Relaxed surfaces of PbCu2O2 (C2/c)

Miller indices refer to the conventional cell with roughly a = 8.2 Å, b = 8.3 Å, c = 6.0 Å, beta = 132.6°. A slab's termination, or an adsorbate's site, needn't be the most stable one. Unless it was free, the lattice is the bulk crystal's, which may come from another functional.

A (001) slab (16 Cu, 16 O and 8 Pb atoms), relaxed in r2SCAN with the first 23 atoms held:
40
Lattice="8.1236 0 0 0 8.3489 0 0 0 23.2882" pbc="T T F"
Pb 2.862 5.045 6.017
O 4.835 3.706 6.106
O 1.725 7.009 6.228
Cu 5.952 4.679 7.082
Cu 2.176 0.086 7.197
Cu 3.912 2.577 7.16
Cu 0.27 6.502 7.176
O 2.655 1.603 8.088
O 6.882 5.916 8.054
Pb 0.917 3.066 8.308
O 3.499 5.655 8.32
Pb 5.133 7.358 8.289
O 7.543 1.469 8.385
Cu 0 0 9.286
Cu 6.093 2.087 9.286
Cu 4.062 4.174 9.286
Cu 2.031 6.262 9.286
O 4.609 2.67 10.206
O 0.547 6.845 10.206
Pb 3.047 1.029 10.394
Pb 7.108 5.203 10.394
O 1.484 2.67 10.582
O 5.546 6.845 10.582
Cu 6.088 0.019 11.509
Cu 2.042 4.177 11.478
Cu 4.078 6.214 11.501
Cu 0.01 2.09 11.576
O 2.617 5.629 12.405
O 6.641 1.486 12.502
Pb 5.009 3.191 12.505
Pb 1.122 7.232 12.482
O 3.268 1.741 12.742
O 7.505 5.774 12.702
Cu 1.756 2.321 13.624
Cu 7.979 4.256 13.597
Cu 6.245 6.748 13.625
Cu 4.197 0.499 13.709
O 0.301 2.829 14.569
O 5.312 7.868 14.68
Pb 7.276 0.868 14.791

A (001) slab with CO added as an adsorbate (1 C, 16 Cu, 17 O and 8 Pb atoms), relaxed in r2SCAN with the first 23 atoms held:
42
Lattice="8.1236 0 0 0 8.3489 0 0 0 23.2882" pbc="T T F"
Pb 2.862 5.045 6.017
O 4.835 3.706 6.106
O 1.725 7.009 6.228
Cu 5.952 4.679 7.082
Cu 2.176 0.086 7.197
Cu 3.912 2.577 7.16
Cu 0.27 6.502 7.176
O 2.655 1.603 8.088
O 6.882 5.916 8.054
Pb 0.917 3.066 8.308
O 3.499 5.655 8.32
Pb 5.133 7.358 8.289
O 7.543 1.469 8.385
Cu 0 0 9.286
Cu 6.093 2.087 9.286
Cu 4.062 4.174 9.286
Cu 2.031 6.262 9.286
O 4.609 2.67 10.206
O 0.547 6.845 10.206
Pb 3.047 1.029 10.394
Pb 7.108 5.203 10.394
O 1.484 2.67 10.582
O 5.546 6.845 10.582
Cu 6.186 0.127 11.331
Cu 8.091 2.154 11.514
Cu 2.056 4.197 11.481
Cu 4.052 6.313 11.523
O 6.526 1.698 12.359
O 2.583 5.698 12.385
Pb 4.812 3.231 12.457
Pb 0.925 7.184 12.582
O 3.561 1.351 12.778
O 7.645 5.446 12.798
Cu 4.694 8.313 13.318
Cu 2.025 1.848 13.606
Cu 0.152 3.889 13.554
O 6.351 7.691 13.914
Cu 6.328 5.82 14.205
O 0.564 2.367 14.491
Pb 6.726 1.386 14.763
C 5.472 4.962 15.47
O 4.931 4.483 16.356

A (001) slab (16 Cu, 16 O and 8 Pb atoms), relaxed in r2SCAN with the first 23 atoms held:
40
Lattice="8.1236 0 0 0 8.3489 0 0 0 23.2882" pbc="T T F"
Pb 2.862 5.045 6.017
O 4.835 3.706 6.106
O 1.725 7.009 6.228
Cu 5.952 4.679 7.082
Cu 2.176 0.086 7.197
Cu 3.912 2.577 7.16
Cu 0.27 6.502 7.176
O 2.655 1.603 8.088
O 6.882 5.916 8.054
Pb 0.917 3.066 8.308
O 3.499 5.655 8.32
Pb 5.133 7.358 8.289
O 7.543 1.469 8.385
Cu 0 0 9.286
Cu 6.093 2.087 9.286
Cu 4.062 4.174 9.286
Cu 2.031 6.262 9.286
O 4.609 2.67 10.206
O 0.547 6.845 10.206
Pb 3.047 1.029 10.394
Pb 7.108 5.203 10.394
O 1.484 2.67 10.582
O 5.546 6.845 10.582
Cu 6.104 0.041 11.509
Cu 2.06 4.172 11.495
Cu 4.072 6.258 11.514
Cu 8.099 2.113 11.558
O 6.548 1.603 12.446
Pb 4.903 3.257 12.438
O 2.626 5.641 12.416
Pb 1.1 7.231 12.512
O 3.461 1.52 12.733
O 7.677 5.536 12.728
Cu 4.448 0.222 13.607
Cu 1.937 2.005 13.608
Cu 0.082 3.985 13.57
Cu 6.616 6.671 13.688
O 0.491 2.49 14.542
O 5.747 7.859 14.683
Pb 6.613 1.609 14.953

A (001) slab (16 Cu, 16 O and 8 Pb atoms), relaxed in HSE06+D4 with the first 23 atoms held:
40
Lattice="8.1236 0 0 0 8.3489 0 0 0 23.2882" pbc="T T F"
Pb 2.862 5.045 6.017
O 4.835 3.706 6.106
O 1.725 7.009 6.228
Cu 5.952 4.679 7.082
Cu 2.176 0.086 7.197
Cu 3.912 2.577 7.16
Cu 0.27 6.502 7.176
O 2.655 1.603 8.088
O 6.882 5.916 8.054
Pb 0.917 3.066 8.308
O 3.499 5.655 8.32
Pb 5.133 7.358 8.289
O 7.543 1.469 8.385
Cu 0 0 9.286
Cu 6.093 2.087 9.286
Cu 4.062 4.174 9.286
Cu 2.031 6.262 9.286
O 4.609 2.67 10.206
O 0.547 6.845 10.206
Pb 3.047 1.029 10.394
Pb 7.108 5.203 10.394
O 1.484 2.67 10.582
O 5.546 6.845 10.582
Cu 6.101 0.05 11.494
Cu 8.088 2.116 11.539
Cu 2.054 4.178 11.479
Cu 4.076 6.265 11.514
O 6.529 1.624 12.43
Pb 4.91 3.227 12.403
O 2.615 5.654 12.395
Pb 1.103 7.213 12.469
O 3.476 1.525 12.709
O 7.689 5.558 12.709
Cu 4.437 0.23 13.636
Cu 1.959 1.986 13.623
Cu 0.089 4.018 13.593
Cu 6.636 6.671 13.713
O 0.48 2.475 14.511
O 5.796 7.908 14.686
Pb 6.62 1.635 14.928
